Relaxed structures: Fm-3m KBr(110) on I-42d CuGaS2(101)

3 cells of KBr(110) on 3 of CuGaS2(101), with [001] along [11-1]; the film is strained by +4.5% and −1.7% in the plane and −2.4% along its normal. The learned potential PET-MAD placed the film on the substrate, for up to three pairs of terminations. DFT then relaxed up to 6 Å on each side of the interface, with the rest of the substrate held and the rest of the film rigid, and the same atoms of each slab alone.

The interface (24 Br, 30 Cu, 30 Ga, 24 K and 60 S atoms), relaxed in r2SCAN+rVV10:
168
Lattice="-2.6528 5.8653 0 -13.2638 -5.8653 0 0 0 53.76" pbc="T T F"
S -12.258 1.563 6.652
S -6.952 1.563 6.652
S -1.647 1.563 6.652
Cu -13.337 -5.598 7.207
Cu -10.684 0.267 7.207
Cu -5.378 0.267 7.207
Cu -13.569 -3.011 7.859
Cu -8.263 -3.011 7.859
Cu -5.611 2.854 7.859
S -14.495 -0.915 8.158
S -9.19 -0.915 8.158
S -3.884 -0.915 8.158
Ga -13.179 0.956 8.609
Ga -7.873 0.956 8.609
Ga -2.568 0.956 8.609
S -11.903 -3.18 9.315
S -9.251 2.685 9.315
S -3.945 2.685 9.315
Ga -10.619 -1.379 9.904
Ga -5.313 -1.379 9.904
Ga -2.66 4.486 9.904
S -11.946 0.38 10.489
S -6.64 0.38 10.489
S -1.335 0.38 10.489
Cu -13.263 -3.727 11.066
Cu -10.61 2.138 11.066
Cu -5.305 2.138 11.066
S -14.588 -1.967 11.666
S -9.282 -1.967 11.666
S -6.629 3.899 11.666
Cu -13.264 -0.2 12.257
Cu -7.958 -0.2 12.257
Cu -2.653 -0.2 12.257
S -11.937 -4.301 12.846
S -9.285 1.565 12.846
S -3.979 1.565 12.846
Ga -10.611 -2.533 13.44
Ga -7.958 3.332 13.44
Ga -2.653 3.332 13.44
S -11.94 -0.767 14.031
S -6.634 -0.767 14.031
S -3.982 5.098 14.031
Ga -13.264 -4.866 14.623
Ga -10.611 0.999 14.623
Ga -5.306 0.999 14.623
S -9.285 -3.099 15.217
S -6.632 2.767 15.217
S -1.326 2.767 15.217
Cu -13.264 -1.333 15.806
Cu -7.958 -1.333 15.806
Cu -5.306 4.532 15.806
S -14.588 0.433 16.397
S -9.282 0.433 16.397
S -3.977 0.433 16.397
Cu -10.611 -3.666 16.989
Cu -7.958 2.199 16.989
Cu -2.653 2.199 16.989
S -11.937 -1.901 17.578
S -6.632 -1.901 17.578
S -3.979 3.964 17.578
Ga -10.611 -0.134 18.172
Ga -5.306 -0.134 18.172
Ga -2.653 5.732 18.172
S -11.94 1.633 18.763
S -6.634 1.633 18.763
S -1.329 1.633 18.763
Ga -13.264 -2.466 19.355
Ga -7.958 -2.466 19.355
Ga -5.306 3.399 19.355
S -14.59 -0.699 19.948
S -9.285 -0.699 19.948
S -3.979 -0.699 19.948
Cu -13.264 1.066 20.538
Cu -7.958 1.066 20.538
Cu -2.653 1.066 20.538
S -11.935 -3.033 21.129
S -9.282 2.832 21.129
S -3.977 2.832 21.129
Cu -10.611 -1.267 21.721
Cu -5.306 -1.267 21.721
Cu -2.653 4.599 21.721
S -11.937 0.499 22.31
S -6.632 0.499 22.31
S -1.326 0.499 22.31
Ga -13.264 -3.599 22.904
Ga -10.611 2.266 22.904
Ga -5.306 2.266 22.904
S -14.593 -1.833 23.495
S -9.287 -1.833 23.495
S -6.634 4.032 23.495
Ga -13.244 -0.072 24.092
Ga -7.97 -0.056 24.082
Ga -2.644 -0.08 24.079
S -11.915 -4.173 24.666
S -9.289 1.712 24.687
S -3.991 1.673 24.694
Cu -10.609 -2.403 25.268
Cu -2.624 3.412 25.313
Cu -7.968 3.485 25.282
S -11.885 -0.603 25.847
S -3.963 5.199 25.842
S -6.66 -0.618 25.862
Cu -13.116 -4.886 26.471
Cu -5.326 1.13 26.512
Cu -10.607 1.193 26.496
S -14.393 -3.034 26.924
S -9.3 -2.914 27.056
S -6.656 2.91 27.067
Ga -13.169 -1.163 27.648
Ga -8.034 -1.069 27.646
Ga -5.275 4.658 27.637
Ga -2.971 2.471 28.072
S -14.572 0.459 28.318
S -3.97 0.507 28.275
S -9.341 0.67 28.33
Ga -10.699 -3.561 28.747
Ga -8.162 2.561 28.757
S -3.895 4.019 29.306
S -12.01 -1.877 29.427
S -6.771 -1.581 29.414
Br -9.383 -3.992 30.819
Br -7.014 2.485 30.966
K -9.785 -0.689 31.202
K -4.909 0.168 31.263
K -14.543 -2.164 31.356
Br -13.522 -5.198 31.725
K -11.064 -4.594 33.569
Br -12.169 -1.566 33.589
Br -7.649 -0.216 33.623
Br -3.493 1.992 33.585
K -9.096 2.707 33.571
K -4.657 4.949 33.701
K -14.414 -2.916 35.836
K -9.993 -0.961 35.836
Br -15.74 0.017 35.836
K -5.571 0.994 35.836
Br -11.319 1.972 35.836
Br -6.898 3.927 35.836
Br -12.203 -1.938 38.095
Br -7.782 0.017 38.095
K -13.53 0.994 38.095
Br -3.361 1.972 38.095
K -9.108 2.949 38.095
K -4.687 4.904 38.095
K -14.414 -2.916 40.354
K -9.993 -0.961 40.354
Br -15.74 0.017 40.354
K -5.571 0.994 40.354
Br -11.319 1.972 40.354
Br -6.898 3.927 40.354
Br -12.203 -1.938 42.613
Br -7.782 0.017 42.613
K -13.53 0.994 42.613
Br -3.361 1.972 42.613
K -9.108 2.949 42.613
K -4.687 4.904 42.613
K -14.407 -2.916 44.928
K -9.986 -0.961 44.928
Br -15.741 0.017 44.894
K -5.564 0.994 44.928
Br -11.319 1.972 44.894
Br -6.898 3.927 44.894
K -13.529 0.987 47.027
K -9.107 2.942 47.027
K -4.686 4.897 47.027
Br -12.192 -1.937 47.094
Br -7.771 0.018 47.094
Br -3.35 1.973 47.094

The strained slab of Fm-3m KBr(110) alone (24 Br and 24 K atoms), relaxed in r2SCAN+rVV10:
48
Lattice="-2.6528 5.8653 0 -13.2638 -5.8653 0 0 0 28.8" pbc="T T F"
Br -15.739 0.015 6.523
Br -11.318 1.969 6.526
Br -6.898 3.921 6.526
K -14.419 -2.924 6.601
K -10 -0.97 6.6
K -5.579 0.982 6.602
Br -12.213 -1.94 8.746
Br -7.792 0.013 8.745
K -13.533 0.993 8.694
Br -3.369 1.968 8.744
K -9.111 2.947 8.697
K -4.689 4.902 8.69
K -14.422 -2.916 11.019
K -10.001 -0.961 11.019
Br -15.749 0.017 11.019
K -5.58 0.994 11.019
Br -11.327 1.972 11.019
Br -6.906 3.927 11.019
Br -12.212 -1.938 13.277
Br -7.79 0.017 13.277
K -13.538 0.994 13.277
Br -3.369 1.972 13.277
K -9.117 2.949 13.277
K -4.695 4.904 13.277
K -14.422 -2.916 15.537
K -10.001 -0.961 15.537
Br -15.749 0.017 15.537
K -5.58 0.994 15.537
Br -11.327 1.972 15.537
Br -6.906 3.927 15.537
Br -12.212 -1.938 17.796
Br -7.79 0.017 17.796
K -13.538 0.994 17.796
Br -3.369 1.972 17.796
K -9.117 2.949 17.796
K -4.695 4.904 17.796
K -14.415 -2.916 20.11
K -9.994 -0.961 20.11
Br -15.749 0.017 20.077
K -5.573 0.995 20.11
Br -11.328 1.972 20.077
Br -6.906 3.927 20.077
K -13.537 0.987 22.21
K -9.116 2.942 22.21
K -4.694 4.897 22.21
Br -12.201 -1.937 22.277
Br -7.779 0.018 22.277
Br -3.358 1.973 22.277

The interface (24 Br, 30 Cu, 30 Ga, 24 K and 60 S atoms), relaxed in r2SCAN+rVV10:
168
Lattice="-2.6528 5.8653 0 -13.2638 -5.8653 0 0 0 53.76" pbc="T T F"
S -14.59 -0.834 6.67
S -9.284 -0.834 6.67
S -3.979 -0.834 6.67
S -11.998 -3.13 7.657
S -9.345 2.735 7.657
S -4.04 2.735 7.657
Ga -13.644 0.771 7.795
Ga -8.339 0.771 7.795
Ga -3.034 0.771 7.795
Ga -10.619 -1.472 8.349
Ga -5.313 -1.472 8.349
Ga -2.661 4.394 8.349
S -11.863 0.371 9.078
S -6.557 0.371 9.078
S -1.252 0.371 9.078
Cu -13.165 -3.69 9.538
Cu -10.512 2.175 9.538
Cu -5.207 2.175 9.538
S -14.603 -1.992 10.18
S -9.297 -1.992 10.18
S -6.644 3.873 10.18
Cu -13.297 -0.219 10.761
Cu -7.991 -0.219 10.761
Cu -2.686 -0.22 10.761
S -11.937 -4.296 11.372
S -9.284 1.569 11.372
S -3.979 1.569 11.372
Ga -10.611 -2.533 11.962
Ga -7.958 3.332 11.962
Ga -2.653 3.332 11.962
S -11.94 -0.767 12.553
S -6.634 -0.767 12.553
S -3.982 5.098 12.553
Ga -13.264 -4.866 13.145
Ga -10.611 0.999 13.145
Ga -5.306 0.999 13.145
S -9.285 -3.099 13.738
S -6.632 2.767 13.738
S -1.326 2.767 13.738
Cu -13.264 -1.333 14.328
Cu -7.958 -1.333 14.328
Cu -5.306 4.532 14.328
S -14.588 0.433 14.919
S -9.282 0.433 14.919
S -3.977 0.433 14.919
Cu -10.611 -3.666 15.51
Cu -7.958 2.199 15.51
Cu -2.653 2.199 15.51
S -11.937 -1.901 16.1
S -6.632 -1.901 16.1
S -3.979 3.964 16.1
Ga -10.611 -0.134 16.694
Ga -5.306 -0.134 16.694
Ga -2.653 5.732 16.694
S -11.94 1.633 17.285
S -6.634 1.633 17.285
S -1.329 1.633 17.285
Ga -13.264 -2.466 17.877
Ga -7.958 -2.466 17.877
Ga -5.306 3.399 17.877
S -14.59 -0.699 18.47
S -9.285 -0.699 18.47
S -3.979 -0.699 18.47
Cu -13.264 1.066 19.059
Cu -7.958 1.066 19.059
Cu -2.653 1.066 19.059
S -11.935 -3.033 19.651
S -9.282 2.832 19.651
S -3.977 2.832 19.651
Cu -10.611 -1.267 20.242
Cu -5.306 -1.267 20.242
Cu -2.653 4.599 20.242
S -11.937 0.499 20.832
S -6.632 0.499 20.832
S -1.326 0.499 20.832
Ga -13.264 -3.599 21.425
Ga -10.611 2.266 21.425
Ga -5.306 2.266 21.425
S -14.593 -1.833 22.017
S -9.287 -1.833 22.017
S -6.634 4.032 22.017
Ga -13.264 -0.067 22.608
Ga -7.958 -0.067 22.608
Ga -2.653 -0.067 22.608
S -11.937 -4.165 23.202
S -9.285 1.701 23.202
S -3.979 1.701 23.202
Cu -10.611 -2.4 23.791
Cu -7.958 3.466 23.791
Cu -2.653 3.466 23.791
S -11.921 -0.62 24.37
S -6.63 -0.643 24.394
S -3.957 5.242 24.358
Cu -13.283 -4.705 24.958
Cu -10.583 1.128 25.019
Cu -5.279 1.105 24.99
S -14.588 -2.933 25.543
S -6.605 2.881 25.538
S -9.3 -2.98 25.569
Ga -13.291 -1.15 26.119
Ga -5.271 4.628 26.119
Ga -7.938 -1.269 26.173
S -11.938 -5.23 26.712
S -3.882 0.572 26.714
S -9.224 0.546 26.769
Ga -10.619 -3.459 27.392
Ga -7.787 2.247 27.398
Ga -2.542 2.338 27.39
S -6.542 -1.85 27.932
S -11.963 -1.631 27.915
S -3.934 4.121 27.907
Cu -5.537 0.161 28.076
Cu -10.958 0.408 28.137
Cu -0.284 0.247 28.162
S -9.644 -4.072 29.29
Cu -7.674 -3.169 29.258
Cu -13.664 -2.108 29.263
S -6.737 1.582 29.261
S -1.437 1.799 29.258
Cu -5.314 3.217 29.334
K -8.17 -0.629 31.209
Br -13.768 -0.85 31.334
K -12.149 -3.698 31.406
K -3.642 0.956 31.354
Br -9.508 2.28 31.553
Br -4.894 3.964 31.601
Br -10.216 -2.108 33.515
Br -5.883 0.003 33.539
K -11.598 0.779 33.504
Br -1.306 1.647 33.623
K -7.18 2.938 33.625
K -2.631 4.578 33.691
K -12.436 -3.088 35.831
K -8.015 -1.133 35.831
Br -13.762 -0.156 35.831
K -3.593 0.822 35.831
Br -9.341 1.799 35.831
Br -4.92 3.754 35.831
Br -10.225 -2.111 38.09
Br -5.804 -0.156 38.09
K -11.552 0.822 38.09
Br -1.383 1.799 38.09
K -7.13 2.777 38.09
K -2.709 4.732 38.09
K -12.436 -3.088 40.349
K -8.015 -1.133 40.349
Br -13.762 -0.156 40.349
K -3.593 0.822 40.349
Br -9.341 1.799 40.349
Br -4.92 3.754 40.349
Br -10.225 -2.111 42.608
Br -5.804 -0.156 42.608
K -11.552 0.822 42.608
Br -1.383 1.799 42.608
K -7.13 2.777 42.608
K -2.709 4.732 42.608
K -12.429 -3.088 44.923
K -8.008 -1.133 44.923
Br -13.763 -0.155 44.89
K -3.587 0.822 44.923
Br -9.341 1.8 44.89
Br -4.92 3.755 44.89
K -11.551 0.815 47.023
K -7.129 2.77 47.023
K -2.708 4.725 47.023
Br -10.214 -2.11 47.09
Br -5.793 -0.155 47.09
Br -1.372 1.801 47.09
